Relaxed surfaces of Ag2CuPS4 (I-4)

Miller indices refer to the conventional cell with roughly a = 5.7 Å, c = 10.2 Å. A slab's termination, or an adsorbate's site, needn't be the most stable one. Unless it was free, the lattice is the bulk crystal's, which may come from another functional.

A (001) slab (6 Ag, 3 Cu, 3 P and 12 S atoms), relaxed in r2SCAN with the first 10 atoms held:
24
Lattice="5.6436 0 0 0 5.6436 0 0 0 29.4147" pbc="T T F"
Cu 0 0 12.205
Ag 2.822 2.822 12.205
S 1.088 1.523 13.514
S 4.556 4.12 13.514
Ag 2.822 0 14.707
P 0 2.822 14.707
S 4.345 1.734 15.901
S 1.298 3.909 15.901
Ag 0 0 17.21
Cu 2.822 2.822 17.21
Ag 0 0 8.118
S 1.9 1.367 8.446
S 3.744 4.277 8.446
Ag 0 2.822 9.572
P 2.822 0 9.694
S 4.122 1.084 10.9
S 1.522 4.559 10.9
S 1.712 1.284 18.512
S 3.931 4.359 18.512
P 2.822 0 19.706
Ag 0 2.822 19.86
S 3.918 1.219 20.99
S 1.725 4.425 20.99
Cu 0 0 21.082

A (110) slab (12 Ag, 6 Cu, 6 P and 24 S atoms), relaxed in r2SCAN:
48
Lattice="7.9812 0 0 0 10.0098 0 0 0 26.3719" pbc="T T F"
S 1.76 6.465 7.418
S 5.384 1.432 7.451
Ag 7.004 9.789 7.939
Cu 0.474 4.942 8.127
S 3.471 8.84 8.817
S 7.883 3.11 8.965
P 5.872 2.486 9.099
S 4.583 4.099 9.124
P 1.948 7.506 9.146
S 0.165 8.544 9.567
Ag 5.539 7.806 9.674
Ag 2.527 2.954 9.815
S 5.925 1.363 10.879
Ag 0.158 4.806 10.874
S 2.181 6.354 10.888
Ag 3.888 9.849 11.098
Cu 3.983 4.966 11.17
Cu 7.802 0.089 11.256
S 1.778 1.273 11.496
S 5.94 6.201 11.571
S 3.672 3.656 13.047
S 7.646 8.767 13.122
P 1.959 2.475 13.174
Ag 6.061 2.54 13.197
Ag 1.92 7.545 13.175
P 6.022 7.48 13.198
S 0.336 3.762 13.25
S 4.309 8.661 13.325
S 2.041 1.196 14.801
S 6.203 6.278 14.876
Cu 0.179 5.094 15.116
Cu 3.998 9.97 15.202
Ag 4.093 4.844 15.274
S 5.8 1.35 15.484
S 2.056 6.368 15.493
Ag 7.823 9.811 15.498
Ag 5.454 7.959 16.557
Ag 2.443 2.801 16.698
S 7.816 3.539 16.805
P 6.033 2.501 17.226
S 3.399 9.103 17.248
P 2.109 7.491 17.273
S 0.099 8.115 17.407
S 4.511 3.835 17.555
Cu 7.507 9.947 18.245
Ag 0.977 4.784 18.433
S 2.598 6.437 18.921
S 6.221 1.46 18.953

A (001) slab (6 Ag, 3 Cu, 3 P and 12 S atoms), relaxed in r2SCAN with the first 8 atoms held:
24
Lattice="5.6436 0 0 0 5.6436 0 0 0 28.1056" pbc="T T F"
Cu 0 0 12.205
Ag 2.822 2.822 12.205
S 1.088 1.523 13.514
S 4.556 4.12 13.514
Ag 2.822 0 14.707
P 0 2.822 14.707
S 4.345 1.734 15.901
S 1.298 3.909 15.901
Ag 0 0 6.991
Cu 2.822 2.822 7.895
S 1.575 1.218 8.315
S 4.068 4.426 8.315
Ag 0 2.822 9.452
P 2.822 0 9.716
S 4.133 1.112 10.855
S 1.51 4.531 10.855
Ag 0 0 17.297
Cu 2.822 2.822 17.278
S 1.722 1.296 18.507
S 3.922 4.348 18.507
P 2.822 0 19.791
Ag 0 2.822 19.816
S 4.075 1.082 20.897
S 1.569 4.561 20.897

A (101) slab (12 Ag, 6 Cu, 6 P and 24 S atoms), relaxed in r2SCAN with the first 18 atoms held:
48
Lattice="6.4011 0 0 -1.4254 10.1313 0 0 0 29.1482" pbc="T T F"
Ag 0.713 2.794 12.116
Ag 3.201 7.859 12.116
S -0.313 4.995 13.041
S 2.175 10.06 13.041
Cu 3.913 4.366 13.345
Cu 0 9.431 13.345
S 0.21 1.109 14.029
S 2.698 6.174 14.029
P 4.626 0.872 14.574
P 0.713 5.937 14.574
S 3.786 2.731 14.935
S -0.127 7.797 14.935
Ag 1.425 2.444 15.803
Ag 3.913 7.509 15.803
S 0.594 4.784 16.291
S 3.082 9.85 16.291
Ag 4.626 4.016 17.032
Ag 0.713 9.081 17.032
S 1.95 4.161 8.053
S 4.606 8.84 8.106
Ag 2.564 1.902 8.165
S 4.999 5.028 8.893
S 1.178 9.828 8.958
Cu 0.082 3.369 9.08
Cu 2.753 8.284 9.138
P -0.827 9.693 9.631
P 3.123 4.755 9.672
S 6.18 1.45 10.121
S 2.179 6.509 10.244
Ag 3.748 1.083 10.777
Ag -0.297 6.163 10.789
S 3.11 3.506 11.337
S -0.809 8.59 11.388
S 3.525 6.183 17.896
S 1.161 1.198 18.006
Cu 5.408 0.488 18.267
Cu 1.378 5.506 18.322
S 4.18 2.304 18.94
S 0.108 7.336 18.874
P 2.194 2.175 19.545
P 4.53 7.037 19.498
S 3.571 8.904 19.747
S 1.469 4.015 20.023
Ag 5.403 4.027 20.194
Ag 1.141 8.998 20.322
Ag 0.105 0.084 21.002
S 4.408 6.057 21.215
S 2.215 1.128 21.354

A (112) slab (8 Ag, 4 Cu, 4 P and 16 S atoms), relaxed in r2SCAN with the first 12 atoms held:
32
Lattice="6.4011 0 0 0 7.9812 0 0 0 26.6842" pbc="T T F"
Cu 3.913 0 11.181
P 0.713 1.995 11.181
Ag 3.913 3.991 11.181
Ag 0.713 5.986 11.181
S 0.594 2.144 13.244
S 3.786 7.673 13.44
S 3.6 4.299 13.673
S 0.21 5.837 13.726
Ag 1.425 0 14.301
Ag 4.626 1.995 14.301
Cu 1.425 3.991 14.301
P 4.626 5.986 14.301
S 2.544 7.626 7.059
S 2.294 4.303 7.31
S 5.253 5.786 7.292
P 3.327 5.965 8.015
Ag 2.714 1.926 8.099
Cu 0.321 4.52 8.344
Ag 0.376 7.515 8.287
S 3.153 6.126 10.094
S 6.245 3.674 10.322
S 6.07 0.329 10.515
S 2.7 1.85 10.65
S 4.498 6.202 16.362
S 1.264 3.664 16.547
Cu 5.354 0.221 16.8
S 1.125 0.29 16.813
S 4.049 1.941 16.919
Ag 2.015 5.965 16.979
Ag 5.302 3.989 17.08
P 2.068 2.022 17.64
S 1.873 2.205 19.536
